Relaxed structures from a DFT study of an O vacancy near the interface of amorphous Al2O3 on amorphous InGaZn4O7

They can include metastable forms and reference structures, such as a clean host or a free molecule. Learned potentials proposed many of the starting structures, and made any amorphous part.

A reaction's end (Al52Ga11H2In11O154Zn44, charge +2), relaxed in HSE06:
274
Lattice="11 0 0 0 11 0 0 0 25.5228" pbc="T T T"
Al 3.637 1.347 0.014
Zn 3.593 4.384 0.034
Zn 0.566 1.338 0.133
O 5.536 3.891 0.154
O 8.57 7.758 0.173
Al 10.698 4.592 0.323
Zn 2.298 6.932 0.29
Zn 10.533 7.904 0.403
Zn 5.104 8.647 0.362
Ga 6.662 0.501 0.495
In 7.58 5.836 0.642
O 7.016 9.734 0.571
O 3.213 8.823 0.755
Zn 8.632 2.321 1.377
O 3.006 5.606 1.42
O 6.025 7.207 1.418
O 3.975 1.866 1.677
O 10.441 1.567 1.788
O 7.773 3.998 2.037
O 6.888 1.37 2.101
O 10.861 4.484 2.111
O 0.856 7.607 2.091
In 7.743 8.456 2.101
In 5.736 3.193 2.225
Zn 4.468 6.531 2.35
Zn 1.356 5.716 2.526
O 8.68 6.612 2.576
Zn 2.354 8.883 2.557
Zn 10.676 10.901 2.718
O 9.525 9.367 2.947
Ga 3.065 0.963 3.007
O 1.675 10.687 2.998
Zn 0.33 2.793 3.127
O 4.886 4.869 3.267
Zn 10.459 7.678 3.484
In 8.935 4.821 3.607
O 3.788 7.917 3.597
O 6.954 9.597 3.626
O 4.391 0.015 3.844
Zn 6.316 0.646 3.836
O 2.172 2.427 3.786
O 5.523 2.529 4.348
O 1.945 5.462 4.417
Zn 5.249 8.999 4.37
In 3.442 3.866 4.552
Ga 8.642 10.011 4.582
O 10.277 0.175 4.745
O 10.195 3.403 4.664
Zn 5.771 5.717 4.775
O 0.931 8.416 4.836
O 9.941 6.343 5.027
Zn 2.592 7.305 5.028
Zn 1.08 10.372 4.983
O 7.578 5.008 5.263
O 7.654 0.402 5.373
O 6.361 7.367 5.496
Zn 4.247 0.48 5.725
In 0.364 4.846 5.691
O 8.915 8.668 5.823
Zn 9.382 1.529 5.89
Ga 8.14 6.877 5.858
O 4.616 4.65 6.03
In 6.426 3.239 6.127
O 2.379 0.172 6.199
O 5.049 9.723 6.186
In 10.774 7.997 6.535
O 1.721 3.538 6.636
O 3.202 7.699 6.823
Zn 1.427 1.619 6.924
Zn 6.603 10.738 6.904
O 5.358 1.439 7.06
O 8.155 2.465 7.101
Zn 5.231 8.023 7.06
O 0.518 6.173 7.385
Zn 2.754 9.573 7.433
O 10.649 1.421 7.586
O 8.662 6.899 7.713
O 0.769 9.32 7.708
Zn 4.607 5.06 7.918
O 6.198 4.027 8.168
Zn 2.238 6.815 8.219
Zn 9.641 2.847 8.464
Ga 1.854 3.765 8.465
O 5.537 6.728 8.451
O 6.745 9.677 8.52
Zn 4.149 1.181 8.572
Zn 6.88 2.277 8.672
Zn 7.256 5.652 8.665
Zn 0.017 10.81 8.654
O 2.47 2.084 8.909
Zn 10.213 5.772 8.883
O 3.02 5.064 9.03
O 3.824 10.271 8.964
In 8.358 8.532 9.068
O 8.741 4.518 9.212
O 0.307 4.013 9.389
O 9.454 10.155 9.726
O 5.613 1.451 9.94
O 2.38 7.625 9.917
O 8.462 2.075 10.029
Zn 5.604 7.579 10.12
Zn 5.656 10.354 10.095
O 10.379 7.082 10.31
O 1.11 10.939 10.293
O 7.487 7.15 10.376
In 2.77 9.562 10.668
Ga 8.489 0.407 10.798
Ga 8.324 3.762 10.86
In 2.084 1.646 10.999
Zn 3.073 4.897 11.001
Ga 1.026 7.245 11.073
Zn 0.256 4.362 11.345
O 4.718 8.716 11.279
Ga 5.387 2.503 11.418
O 6.555 3.984 11.425
Zn 10.719 10.013 11.45
O 7.082 10.474 11.423
O 3.657 3.154 11.465
H 5.126 5.466 11.599
Zn 8.882 7.027 11.741
O 3.44 0.238 11.796
H 4.641 6.027 11.796
O 9.447 4.868 11.854
O 1.635 5.721 12.021
O 1.161 8.799 12.032
O 0.656 2.654 12.139
O 9.671 0.481 12.19
O 9.412 8.705 12.675
O 5.549 1.595 13.114
O 8.328 2.671 13.074
Zn 4.831 8.226 13.111
Zn 7.818 9.737 13.054
Ga 10.092 2.032 13.159
Zn 7.32 4.641 13.169
Al 4.052 0.531 13.385
O 8.152 6.284 13.671
Zn 0.036 8.621 13.715
Zn 9.899 5.424 13.799
O 3.133 7.545 13.875
Zn 1.519 2.726 14.142
Al 2.118 6.091 14.133
O 6.49 8.477 14.122
O 3.11 1.65 14.234
Zn 4.315 3.203 14.18
O 2.762 4.432 14.242
Ga 7.055 2.047 14.262
O 0.342 6.732 14.266
O 4.282 9.988 14.324
O 0.127 1.269 14.42
O 10.585 3.784 14.4
O 6.207 3.87 14.493
O 7.212 10.889 14.629
O 1.281 9.671 14.814
Al 7.635 7.367 15.014
Al 2.875 8.933 14.972
Al 5.839 9.877 15.32
Al 0.38 0.03 15.556
O 7.862 1.895 15.934
O 9.118 7.827 15.877
O 4.359 5.643 16.034
O 1.89 6.034 16.023
O 9.733 10.408 15.974
Al 8.182 0.199 16.116
Al 10.793 3.794 16.135
Al 5.934 4.782 16.108
Al 0.258 6.745 16.11
O 4.534 3.193 16.218
Al 2.996 4.388 16.199
O 6.764 6.427 16.173
O 1.512 3.255 16.279
O 5.356 0.183 16.599
O 10.177 5.45 16.611
O 3.226 8.46 16.599
O 6.469 8.954 16.695
O 7.437 4.227 17.033
Al 9.785 8.971 17.016
O 0.923 0.554 17.056
O 0.399 8.229 17.083
Al 4.856 1.787 17.214
O 9.878 2.948 17.297
Al 3.534 6.446 17.443
Al 1.636 1.999 17.568
Al 7.995 2.608 17.605
Al 8.652 5.367 17.607
Al 6.443 7.459 17.777
O 7.763 10.979 17.818
Al 1.985 8.676 17.862
O 3.294 1.523 17.996
O 3.074 4.714 17.97
Al 6.114 10.252 18.036
O 6.198 2.385 18.252
O 5.066 6.522 18.424
O 7.824 6.621 18.54
O 2.462 7.205 18.634
O 9.539 9.445 18.699
O 2.248 10.053 18.872
O 1.119 2.937 18.961
O 8.83 1.909 19.117
Al 10.24 3.086 19.149
O 5.943 8.801 19.057
O 9.204 4.592 19.157
Al 8.98 0.148 19.293
Al 3.36 0.346 19.308
O 5.129 0.161 19.352
Al 2.531 4.18 19.534
Al 5.768 3.121 19.776
O 3.971 3.109 20.137
O 6.481 4.716 20.082
O 1.152 5.301 20.076
Al 5.21 5.943 20.088
Al 10.037 8.516 20.095
Al 8.187 5.65 20.179
O 0.761 8.413 20.163
O 10.701 0.262 20.289
Al 2.047 6.961 20.341
O 9.327 7.025 20.479
Al 1.205 10.149 20.454
O 3.59 5.583 20.642
Al 5.049 8.649 20.581
O 7.78 10.8 20.584
O 2.466 0.428 20.826
Al 6.142 0.359 20.917
O 10.556 3.037 20.977
O 3.325 8.337 20.981
O 5.933 2.085 21.188
O 5.872 7.17 21.191
Al 0.585 4.381 21.438
Al 10.768 1.434 21.696
O 9.557 9.201 21.671
O 5.304 9.991 21.664
Al 4.277 2.634 21.877
O 2.2 3.774 22.049
O 8.387 5.569 22.04
O 1.85 6.637 22.14
Al 9.039 7.31 22.206
Al 8.431 10.487 22.25
O 0.969 10.082 22.382
O 9.253 1.132 22.537
Al 3.3 5.346 22.514
Al 2.367 0.326 22.611
Al 2.989 8.075 22.745
O 3.979 1.152 22.799
O 4.726 4.093 22.827
O 6.849 0.328 22.983
O 1.085 1.623 22.96
O 10.8 4.833 22.971
O 7.643 7.957 23.006
Al 5.989 7.231 23.084
O 4.226 6.839 23.165
Al 8.973 4.593 23.342
O 10.443 7.501 23.29
O 7.573 3.394 23.394
Al 10.631 9.317 23.381
Al 5.079 10.559 23.392
Al 7.905 1.674 23.535
O 3.277 9.845 23.489
Al 0.824 6.363 23.646
Al 1.661 3.281 23.773
O 8.979 9.954 23.913
Al 6.063 4.23 23.994
O 2.3 5.106 24.095
O 5.77 8.874 24.089
O 6.548 5.893 24.212
O 1.936 7.881 24.202
Al 7.713 8.894 24.555
O 3.025 2.741 24.76
Al 2.13 9.571 24.996
O 5.065 0.403 25.086
O 0.405 3.177 25.09
O 9.086 4.75 25.122
O 0.311 9.55 25.093
O 8.015 1.484 25.258
O 0.368 6.155 25.421
O 2.195 0.319 25.493
